Relaxed structures from a DFT study of Sb on Se's site in free-standing monolayer 2H-WSe2

They can include metastable forms and reference structures, such as a clean host or a free molecule. Learned potentials proposed many of the starting structures, and made any amorphous part.

A slab (SbSe71W36, charge +2, net moment 1 μB), relaxed in HSE06:
108
Lattice="19.7233 0 0 -9.8616 17.0809 0 0 0 19" pbc="T T F"
Se -0.003 1.9 7.595
Se 3.289 1.911 7.647
Se 16.436 1.908 7.649
Se -8.229 16.125 7.648
Se 6.581 1.894 7.651
Se 9.861 1.899 7.659
Se 13.145 1.897 7.65
Se -1.652 4.739 7.65
Se 1.649 4.733 7.653
Se 4.934 4.748 7.658
Se 8.221 4.747 7.654
Se 11.504 4.743 7.653
Se 14.785 4.749 7.658
Se -3.288 7.595 7.651
Se -0.001 7.59 7.66
Se 3.29 7.595 7.655
Se 6.575 7.59 7.655
Se 9.86 7.593 7.659
Se 13.149 7.593 7.653
Se -4.932 10.438 7.659
Se -1.64 10.438 7.653
Se 1.645 10.435 7.654
Se 4.931 10.439 7.661
Se 8.22 10.438 7.656
Se 11.505 10.435 7.655
Se -6.568 13.281 7.651
Se -3.285 13.281 7.651
Se 0 13.285 7.66
Se 3.29 13.285 7.653
Se 6.572 13.281 7.655
Se 9.86 13.281 7.658
Se -4.932 16.133 7.659
Se -1.639 16.131 7.651
Se 1.645 16.129 7.653
Se 4.931 16.134 7.66
Se 8.231 16.133 7.653
W 3.267 0.012 9.309
W 6.582 -0.001 9.317
W 13.143 0.004 9.318
W 16.451 0.01 9.312
W 0.012 0.066 9.296
W -1.599 2.819 9.301
W 1.594 2.803 9.297
W 4.94 2.845 9.316
W 8.213 2.85 9.32
W 11.51 2.847 9.319
W 14.787 2.846 9.316
W -3.289 5.699 9.316
W -0.001 5.676 9.312
W 3.287 5.697 9.319
W 6.579 5.693 9.32
W 9.864 5.693 9.32
W 13.14 5.699 9.319
W -4.929 8.537 9.32
W -1.651 8.543 9.319
W 1.648 8.54 9.32
W 4.934 8.537 9.322
W 8.213 8.543 9.322
W 11.508 8.539 9.32
W -3.282 11.386 9.319
W 0.004 11.383 9.32
W 3.282 11.39 9.321
W 6.579 11.386 9.322
W 9.864 11.385 9.32
W 13.143 11.389 9.32
W -8.212 14.228 9.316
W -4.926 14.229 9.318
W -1.649 14.237 9.319
W 1.65 14.233 9.32
W 4.933 14.231 9.32
W 8.215 14.233 9.319
W 0.003 17.078 9.318
Se 3.281 1.897 10.971
Se 6.577 1.893 10.985
Se 9.861 1.898 10.98
Se 13.149 1.897 10.986
Se 16.443 1.9 10.972
Se -1.642 4.736 10.972
Se 1.636 4.728 10.969
Se 4.932 4.745 10.982
Se 8.221 4.745 10.985
Se 11.505 4.743 10.986
Se 14.787 4.748 10.979
Se -3.287 7.592 10.987
Se -0.002 7.583 10.975
Se 3.288 7.592 10.987
Se 6.576 7.589 10.987
Se 9.86 7.592 10.983
Se 13.15 7.592 10.986
Se -4.931 10.439 10.98
Se -1.64 10.438 10.985
Se 1.643 10.436 10.987
Se 4.93 10.439 10.983
Se 8.221 10.439 10.987
Se 11.506 10.435 10.986
Se -6.569 13.285 10.985
Se -3.285 13.283 10.985
Se -0.001 13.286 10.979
Se 3.289 13.286 10.986
Se 6.574 13.284 10.987
Se 9.862 13.284 10.982
Se -8.221 16.139 10.97
Se -4.939 16.137 10.971
Se -1.641 16.131 10.985
Se 1.645 16.129 10.985
Se 4.937 16.138 10.974
Se 8.228 16.147 10.969
Sb -0.001 1.899 11.405

A slab (SbSe71W36, charge -1), relaxed in r2SCAN+rVV10:
108
Lattice="19.7951 0 0 -9.8975 17.143 0 0 0 19" pbc="T T F"
Se 0.001 1.905 7.731
Se 3.299 1.897 7.686
Se 6.599 1.901 7.673
Se 9.897 1.902 7.67
Se 13.196 1.9 7.67
Se 16.497 1.896 7.683
Se -1.642 4.766 7.683
Se 1.644 4.766 7.685
Se 4.947 4.761 7.673
Se 8.247 4.76 7.671
Se 11.548 4.76 7.67
Se 14.849 4.76 7.671
Se -3.296 7.621 7.671
Se 0.001 7.619 7.676
Se 3.298 7.621 7.672
Se 6.598 7.619 7.671
Se 9.898 7.619 7.67
Se 13.199 7.619 7.67
Se -4.947 10.477 7.671
Se -1.648 10.477 7.672
Se 1.65 10.477 7.672
Se 4.948 10.477 7.67
Se 8.248 10.477 7.67
Se 11.549 10.477 7.671
Se -6.594 13.334 7.673
Se -3.298 13.334 7.673
Se 0 13.333 7.671
Se 3.298 13.333 7.671
Se 6.596 13.334 7.672
Se 9.899 13.336 7.672
Se -8.24 16.195 7.686
Se -4.949 16.19 7.677
Se -1.65 16.189 7.672
Se 1.649 16.188 7.671
Se 4.949 16.189 7.675
Se 8.243 16.194 7.684
W 4.955 2.856 9.338
W 8.249 2.855 9.336
W 11.546 2.854 9.334
W 14.84 2.854 9.335
W -3.301 5.72 9.335
W 0 5.726 9.35
W 3.301 5.721 9.337
W 6.599 5.714 9.335
W 9.898 5.713 9.334
W 13.197 5.713 9.333
W -4.947 8.573 9.335
W -1.648 8.576 9.338
W 1.65 8.576 9.338
W 4.949 8.574 9.336
W 8.249 8.572 9.334
W 11.549 8.571 9.334
W -6.595 11.428 9.336
W -3.297 11.429 9.336
W 0.001 11.43 9.336
W 3.299 11.429 9.336
W 6.597 11.428 9.335
W 9.898 11.429 9.335
W -8.242 14.282 9.337
W -4.944 14.284 9.339
W -1.647 14.284 9.337
W 1.648 14.284 9.336
W 4.945 14.283 9.337
W 8.245 14.281 9.336
W -3.295 17.139 9.339
W 0 17.141 9.336
W 3.295 17.139 9.337
W 6.589 17.136 9.348
W 1.662 2.865 9.362
W 18.133 2.865 9.36
W -6.587 17.138 9.352
W 9.897 17.129 9.362
Se 3.31 1.904 11.015
Se 6.601 1.903 11.003
Se 9.898 1.903 11
Se 13.194 1.902 11
Se 16.485 1.902 11.012
Se -1.654 4.773 11.013
Se 1.654 4.774 11.014
Se 4.95 4.763 11
Se 8.249 4.762 10.999
Se 11.548 4.761 10.997
Se 14.846 4.761 10.997
Se -3.299 7.621 11.001
Se 0.001 7.63 11.007
Se 3.3 7.623 11.002
Se 6.599 7.62 10.999
Se 9.899 7.619 10.998
Se 13.198 7.618 10.997
Se -4.947 10.476 11
Se -1.649 10.479 11.002
Se 1.65 10.479 11.002
Se 4.949 10.477 11
Se 8.249 10.476 10.998
Se 11.548 10.476 10.998
Se -6.595 13.331 11.003
Se -3.296 13.331 11.002
Se 0.001 13.333 11.002
Se 3.297 13.332 11.001
Se 6.597 13.331 11.001
Se 9.898 13.332 10.999
Se -8.24 16.182 11.014
Se -4.939 16.185 11.009
Se -1.646 16.188 11.003
Se 1.647 16.188 11.001
Se 4.94 16.184 11.006
Se 8.241 16.181 11.013
Sb 0 1.906 11.33

A slab (SbSe71W36, charge -1), relaxed in HSE06:
108
Lattice="19.7233 0 0 -9.8616 17.0809 0 0 0 19" pbc="T T F"
Se 0 1.898 7.736
Se 3.287 1.891 7.691
Se 6.574 1.895 7.679
Se 9.861 1.896 7.678
Se 13.148 1.894 7.679
Se 16.436 1.89 7.691
Se -1.637 4.749 7.69
Se 1.637 4.75 7.691
Se 4.928 4.743 7.68
Se 8.217 4.743 7.677
Se 11.506 4.742 7.677
Se 14.795 4.743 7.68
Se -3.284 7.594 7.679
Se 0 7.591 7.684
Se 3.285 7.594 7.679
Se 6.573 7.592 7.677
Se 9.862 7.591 7.676
Se 13.151 7.591 7.677
Se -4.929 10.439 7.677
Se -1.642 10.439 7.679
Se 1.643 10.44 7.679
Se 4.929 10.44 7.677
Se 8.217 10.44 7.677
Se 11.507 10.44 7.677
Se -6.571 13.287 7.679
Se -3.286 13.286 7.679
Se 0 13.285 7.679
Se 3.286 13.286 7.679
Se 6.571 13.287 7.679
Se 9.862 13.289 7.68
Se -8.211 16.136 7.691
Se -4.932 16.133 7.684
Se -1.644 16.131 7.679
Se 1.643 16.131 7.679
Se 4.932 16.132 7.684
Se 8.211 16.136 7.691
W 9.861 -0.002 9.34
W 4.937 2.845 9.34
W 8.219 2.845 9.338
W 11.504 2.844 9.338
W 14.786 2.845 9.34
W -3.289 5.7 9.34
W 3.289 5.7 9.34
W 6.575 5.694 9.337
W 9.862 5.693 9.336
W 13.149 5.693 9.337
W -4.93 8.543 9.338
W -1.643 8.545 9.341
W 1.643 8.545 9.342
W 4.93 8.543 9.338
W 8.218 8.541 9.336
W 11.506 8.541 9.336
W -6.572 11.387 9.338
W -3.286 11.388 9.339
W 0 11.389 9.34
W 3.286 11.388 9.339
W 6.573 11.387 9.338
W 9.862 11.387 9.337
W -8.213 14.23 9.34
W -4.927 14.232 9.342
W -1.642 14.233 9.34
W 1.642 14.233 9.34
W 4.927 14.232 9.342
W 8.214 14.23 9.34
W -3.284 17.078 9.342
W 3.284 17.078 9.342
W 1.658 2.856 9.362
W 18.064 2.856 9.362
W 0 5.705 9.353
W -6.566 17.076 9.353
W 6.566 17.075 9.353
W 9.861 17.064 9.362
Se 3.298 1.898 11.013
Se 6.577 1.897 11.001
Se 9.861 1.897 10.999
Se 13.146 1.897 11.001
Se 16.425 1.897 11.013
Se 4.932 4.746 10.998
Se 8.218 4.745 10.997
Se 11.505 4.744 10.997
Se 14.792 4.745 10.998
Se -1.649 4.755 11.013
Se 1.648 4.756 11.013
Se -3.288 7.594 11.001
Se 0 7.602 11.006
Se 3.288 7.595 11.001
Se 6.575 7.592 10.997
Se 9.862 7.591 10.996
Se 13.149 7.592 10.997
Se -4.93 10.439 10.999
Se -1.644 10.441 11.002
Se 1.644 10.441 11.002
Se 4.931 10.439 10.999
Se 8.218 10.438 10.997
Se 11.506 10.438 10.997
Se -6.572 13.283 11.001
Se -3.285 13.284 11.002
Se 0 13.285 11.002
Se 3.285 13.284 11.002
Se 6.573 13.283 11.001
Se 9.862 13.284 10.998
Se -8.212 16.123 11.013
Se -4.923 16.127 11.007
Se -1.642 16.131 11.002
Se 1.641 16.131 11.002
Se 4.923 16.127 11.007
Se 8.212 16.123 11.013
Sb -0.001 1.899 11.324

A slab (SbSe71W36, charge -2, net moment 1 μB), relaxed in r2SCAN+rVV10:
108
Lattice="19.7951 0 0 -9.8975 17.143 0 0 0 19" pbc="T T F"
Se 0.001 1.906 7.733
Se 3.297 1.899 7.685
Se 6.597 1.902 7.673
Se 9.898 1.904 7.671
Se 13.199 1.902 7.673
Se 16.499 1.899 7.685
Se -1.641 4.764 7.688
Se 1.642 4.764 7.687
Se 4.944 4.759 7.675
Se 8.247 4.761 7.67
Se 11.548 4.761 7.671
Se 14.851 4.76 7.674
Se -3.296 7.62 7.67
Se 0 7.619 7.679
Se 3.297 7.62 7.671
Se 6.595 7.62 7.67
Se 9.898 7.619 7.668
Se 13.2 7.62 7.67
Se -4.947 10.477 7.672
Se -1.648 10.477 7.673
Se 1.649 10.478 7.674
Se 4.947 10.476 7.672
Se 8.247 10.479 7.672
Se 11.548 10.479 7.672
Se -6.596 13.337 7.671
Se -3.299 13.336 7.673
Se 0 13.334 7.672
Se 3.299 13.335 7.673
Se 6.596 13.337 7.672
Se 9.898 13.338 7.672
Se -8.242 16.197 7.69
Se -4.95 16.191 7.679
Se -1.649 16.191 7.675
Se 1.65 16.191 7.674
Se 4.951 16.191 7.678
Se 8.243 16.197 7.689
W 6.6 -0.001 9.337
W 9.898 0.002 9.334
W 13.196 -0.001 9.337
W 4.953 2.853 9.336
W 8.248 2.856 9.333
W 11.548 2.855 9.333
W 14.843 2.854 9.336
W -3.299 5.722 9.335
W 0.001 5.726 9.35
W 3.298 5.722 9.336
W 6.599 5.715 9.332
W 9.897 5.716 9.331
W 13.198 5.715 9.332
W -4.944 8.571 9.333
W -1.653 8.575 9.337
W 1.653 8.574 9.337
W 4.946 8.571 9.333
W 8.249 8.569 9.331
W 11.547 8.57 9.33
W -6.595 11.433 9.333
W -3.297 11.431 9.334
W 0 11.432 9.335
W 3.299 11.431 9.334
W 6.595 11.432 9.333
W 9.898 11.433 9.332
W -8.244 14.28 9.336
W -4.947 14.283 9.337
W -1.647 14.284 9.335
W 1.647 14.284 9.335
W 4.947 14.285 9.337
W 8.245 14.281 9.336
W 3.31 0 9.35
W 16.486 -0.001 9.35
W 1.662 2.862 9.364
W 18.134 2.861 9.364
W 9.897 17.134 9.364
Se 3.311 1.905 11.015
Se 6.601 1.905 10.999
Se 9.898 1.906 10.995
Se 13.195 1.905 10.998
Se 16.484 1.905 11.014
Se -1.653 4.773 11.011
Se 1.654 4.773 11.012
Se 4.949 4.763 10.994
Se 8.249 4.763 10.993
Se 11.547 4.763 10.992
Se 14.846 4.763 10.994
Se -3.3 7.622 11
Se 0 7.631 11.003
Se 3.301 7.622 11
Se 6.598 7.62 10.993
Se 9.898 7.619 10.993
Se 13.198 7.62 10.992
Se -4.948 10.476 10.994
Se -1.649 10.48 10.997
Se 1.65 10.48 10.997
Se 4.949 10.476 10.995
Se 8.248 10.476 10.991
Se 11.548 10.477 10.991
Se -6.596 13.332 11
Se -3.297 13.333 10.998
Se 0 13.334 10.999
Se 3.298 13.333 10.998
Se 6.596 13.332 10.999
Se 9.898 13.333 10.997
Se -8.24 16.182 11.01
Se -4.94 16.185 11.004
Se -1.646 16.19 10.997
Se 1.647 16.191 10.997
Se 4.94 16.185 11.004
Se 8.241 16.182 11.011
Sb 0 1.906 11.332

A slab (SbSe71W36, charge +1, net moment 2 μB), relaxed in rev-vdW-DF2:
108
Lattice="19.8263 0 0 -9.9132 17.1701 0 0 0 19" pbc="T T F"
Se 0 1.908 7.615
Se 3.303 1.914 7.632
Se 6.612 1.906 7.627
Se 9.913 1.907 7.63
Se 13.213 1.905 7.627
Se 16.523 1.913 7.631
Se -1.656 4.765 7.633
Se 1.656 4.765 7.633
Se 4.96 4.772 7.63
Se 8.262 4.77 7.626
Se 11.564 4.769 7.626
Se 14.866 4.772 7.63
Se -3.304 7.636 7.627
Se 0 7.629 7.635
Se 3.304 7.636 7.628
Se 6.61 7.633 7.627
Se 9.913 7.631 7.629
Se 13.217 7.633 7.626
Se -4.956 10.493 7.631
Se -1.651 10.494 7.627
Se 1.652 10.494 7.628
Se 4.956 10.494 7.631
Se 8.261 10.492 7.627
Se 11.566 10.492 7.627
Se -6.605 13.353 7.628
Se -3.304 13.355 7.628
Se 0 13.354 7.633
Se 3.304 13.355 7.628
Se 6.606 13.353 7.628
Se 9.913 13.351 7.631
Se -8.267 16.216 7.633
Se -4.959 16.217 7.635
Se -1.653 16.215 7.627
Se 1.652 16.215 7.627
Se 4.958 16.217 7.635
Se 8.267 16.215 7.633
W 0 0.036 9.311
W 3.297 0.006 9.314
W 6.614 0.001 9.313
W 13.212 0 9.312
W 16.53 0.006 9.313
W -1.623 2.843 9.311
W 1.623 2.844 9.312
W 4.964 2.863 9.311
W 8.26 2.863 9.311
W 11.565 2.863 9.311
W 14.862 2.862 9.31
W -3.308 5.729 9.31
W 0 5.714 9.313
W 3.308 5.73 9.311
W 6.614 5.727 9.31
W 9.913 5.722 9.31
W 13.213 5.726 9.309
W -4.957 8.584 9.311
W -1.655 8.589 9.313
W 1.655 8.59 9.313
W 4.958 8.584 9.312
W 8.26 8.586 9.311
W 11.567 8.586 9.311
W -6.61 11.447 9.312
W -3.301 11.449 9.312
W 0 11.444 9.313
W 3.302 11.449 9.312
W 6.611 11.447 9.312
W 9.913 11.441 9.31
W -8.258 14.303 9.311
W -4.954 14.304 9.313
W -1.655 14.31 9.312
W 1.655 14.31 9.312
W 4.955 14.304 9.313
W 8.258 14.303 9.311
W -0.001 17.166 9.311
Se 3.306 1.91 10.992
Se 6.612 1.907 10.996
Se 9.913 1.907 10.992
Se 13.214 1.907 10.995
Se 16.52 1.909 10.992
Se -1.654 4.768 10.991
Se 1.654 4.769 10.992
Se 4.961 4.773 10.992
Se 8.262 4.77 10.994
Se 11.564 4.77 10.994
Se 14.865 4.772 10.991
Se -3.305 7.634 10.996
Se 0 7.629 10.991
Se 3.305 7.635 10.996
Se 6.611 7.632 10.995
Se 9.914 7.631 10.992
Se 13.217 7.632 10.994
Se -4.956 10.493 10.993
Se -1.652 10.494 10.997
Se 1.652 10.495 10.997
Se 4.957 10.494 10.993
Se 8.261 10.492 10.995
Se 11.565 10.491 10.995
Se 9.913 13.35 10.993
Se -6.606 13.353 10.997
Se -3.303 13.354 10.997
Se 0 13.355 10.992
Se 3.303 13.355 10.997
Se 6.607 13.353 10.996
Se -8.262 16.217 10.991
Se -4.958 16.217 10.992
Se -1.651 16.215 10.997
Se 1.651 16.215 10.996
Se 4.958 16.217 10.991
Se 8.263 16.217 10.991
Sb 0 1.909 11.385

A slab (SbSe71W36, net moment 1 μB), relaxed in rev-vdW-DF2:
108
Lattice="19.8263 0 0 -9.9132 17.1701 0 0 0 19" pbc="T T F"
Se 6.606 1.905 7.643
Se 9.913 1.907 7.645
Se 13.221 1.905 7.644
Se -1.657 4.777 7.629
Se 1.654 4.775 7.631
Se 4.954 4.766 7.644
Se 8.259 4.766 7.642
Se 11.566 4.766 7.642
Se 14.87 4.766 7.643
Se -3.305 7.638 7.634
Se 0 7.633 7.642
Se 3.305 7.637 7.635
Se 6.608 7.629 7.637
Se 9.912 7.626 7.638
Se 13.217 7.629 7.636
Se -4.955 10.493 7.636
Se -1.652 10.499 7.634
Se 1.653 10.498 7.635
Se 4.955 10.493 7.638
Se 8.259 10.49 7.636
Se 11.567 10.49 7.635
Se 9.913 13.347 7.636
Se -6.606 13.353 7.639
Se -3.302 13.358 7.638
Se 0.001 13.358 7.641
Se 3.304 13.358 7.64
Se 6.607 13.354 7.641
Se -8.261 16.21 7.647
Se -4.959 16.218 7.646
Se -1.654 16.219 7.644
Se 1.655 16.219 7.645
Se 4.961 16.219 7.647
Se -0.002 1.898 7.658
Se 3.288 1.905 7.658
Se 16.539 1.907 7.661
Se 8.263 16.213 7.653
W 0.008 -0.001 9.348
W 6.607 0.001 9.327
W 9.914 -0.001 9.326
W 13.22 0.001 9.328
W -1.614 2.893 9.325
W 1.613 2.883 9.321
W 4.958 2.858 9.325
W 8.258 2.859 9.326
W 11.567 2.859 9.326
W 14.868 2.861 9.326
W -3.301 5.731 9.316
W -0.004 5.714 9.319
W 3.299 5.731 9.317
W 6.607 5.724 9.321
W 9.913 5.72 9.322
W 13.218 5.725 9.32
W -4.958 8.585 9.317
W -1.656 8.595 9.316
W 1.656 8.594 9.317
W 4.957 8.585 9.319
W 8.26 8.583 9.318
W 11.565 8.583 9.318
W -6.608 11.443 9.317
W -3.303 11.449 9.318
W 0 11.448 9.319
W 3.303 11.449 9.319
W 6.608 11.444 9.319
W 9.914 11.439 9.318
W -4.953 14.306 9.322
W -1.652 14.309 9.323
W 1.653 14.309 9.324
W 4.954 14.307 9.324
W 8.264 14.296 9.321
W 11.563 14.297 9.32
W -6.618 17.15 9.331
W 6.615 17.153 9.334
Se 3.285 1.907 10.994
Se 6.606 1.907 11.01
Se 9.913 1.907 11.006
Se 13.22 1.908 11.01
Se 16.54 1.911 10.996
Se -1.651 4.789 11.013
Se 1.646 4.783 11.009
Se 4.952 4.771 11
Se 8.259 4.77 11.003
Se 11.567 4.77 11.003
Se 14.872 4.773 11
Se -3.304 7.638 10.999
Se -0.001 7.635 10.992
Se 3.303 7.637 11.001
Se 6.608 7.631 11.001
Se 9.913 7.629 11
Se 13.218 7.632 11
Se -4.956 10.492 10.998
Se -1.652 10.497 11.001
Se 1.652 10.497 11.002
Se 4.956 10.492 11
Se 8.26 10.489 11
Se 11.567 10.489 10.999
Se -6.607 13.349 11
Se 6.608 13.35 11.003
Se 9.914 13.342 11.002
Se -3.303 13.353 11.004
Se 0 13.354 11.003
Se 3.303 13.354 11.005
Se -8.257 16.193 11.018
Se -4.955 16.211 11.008
Se -1.652 16.215 11.006
Se 1.653 16.216 11.007
Se 4.955 16.212 11.011
Se 8.262 16.197 11.015
Sb -0.002 1.894 11.371

A slab (SbSe71W36, charge -1), relaxed in rev-vdW-DF2:
108
Lattice="19.8263 0 0 -9.9132 17.1701 0 0 0 19" pbc="T T F"
Se 9.912 1.905 7.649
Se 13.217 1.903 7.65
Se 8.259 4.767 7.649
Se 11.566 4.767 7.648
Se 6.606 7.631 7.649
Se 9.913 7.631 7.648
Se 13.22 7.631 7.648
Se -4.954 10.495 7.649
Se 4.955 10.494 7.649
Se 8.26 10.495 7.649
Se 11.567 10.496 7.649
Se 0 1.909 7.71
Se 3.302 1.901 7.668
Se 6.608 1.904 7.652
Se 16.524 1.9 7.665
Se -1.645 4.772 7.665
Se 1.645 4.772 7.667
Se 4.952 4.768 7.653
Se 14.873 4.767 7.651
Se -3.301 7.633 7.65
Se 0.001 7.631 7.655
Se 3.301 7.634 7.652
Se -1.651 10.494 7.651
Se 1.651 10.494 7.651
Se -6.605 13.357 7.652
Se -3.303 13.356 7.652
Se -0.001 13.355 7.65
Se 3.302 13.355 7.65
Se 6.606 13.357 7.651
Se 9.914 13.359 7.652
Se -8.256 16.223 7.668
Se -4.958 16.217 7.657
Se -1.653 16.214 7.651
Se 1.651 16.214 7.65
Se 4.957 16.216 7.655
Se 8.257 16.222 7.666
W 4.962 2.861 9.334
W 8.262 2.859 9.331
W 11.564 2.858 9.329
W 14.863 2.859 9.331
W -3.306 5.73 9.331
W -0.001 5.737 9.347
W 3.305 5.73 9.333
W 6.608 5.723 9.33
W 9.913 5.723 9.327
W 13.218 5.723 9.328
W -4.955 8.588 9.329
W -1.651 8.591 9.333
W 1.651 8.591 9.334
W 4.955 8.588 9.33
W 8.261 8.586 9.328
W 11.566 8.585 9.327
W -6.605 11.448 9.33
W -3.302 11.448 9.331
W 0 11.449 9.332
W 3.303 11.448 9.331
W 6.606 11.447 9.33
W 9.913 11.448 9.329
W -8.255 14.305 9.333
W -4.952 14.307 9.335
W -1.65 14.307 9.333
W 1.65 14.307 9.332
W 4.951 14.307 9.333
W 8.257 14.305 9.332
W -6.598 17.165 9.349
W -3.301 17.167 9.335
W -0.001 17.168 9.331
W 3.3 17.166 9.332
W 6.598 17.163 9.346
W 1.662 2.869 9.361
W 18.164 2.869 9.359
W 9.912 17.159 9.36
Se 3.315 1.907 11.028
Se 6.611 1.907 11.014
Se 9.913 1.907 11.011
Se 13.214 1.906 11.012
Se 16.51 1.905 11.025
Se -1.657 4.781 11.026
Se 1.655 4.782 11.027
Se 4.957 4.771 11.012
Se 8.261 4.77 11.009
Se 11.565 4.769 11.007
Se 14.869 4.769 11.009
Se -3.305 7.635 11.013
Se 0 7.644 11.02
Se 3.305 7.636 11.014
Se 6.609 7.632 11.009
Se 9.914 7.631 11.007
Se 13.218 7.631 11.008
Se -4.955 10.493 11.011
Se -1.652 10.496 11.014
Se 1.652 10.497 11.014
Se 4.956 10.494 11.011
Se 8.261 10.493 11.009
Se 11.566 10.493 11.008
Se -6.606 13.353 11.014
Se -3.301 13.353 11.014
Se 0 13.354 11.014
Se 3.301 13.353 11.013
Se 6.606 13.353 11.013
Se 9.913 13.354 11.011
Se -8.254 16.208 11.027
Se -4.946 16.21 11.022
Se -1.649 16.214 11.014
Se 1.649 16.214 11.013
Se 4.946 16.21 11.019
Se 8.253 16.208 11.026
Sb -0.001 1.909 11.352
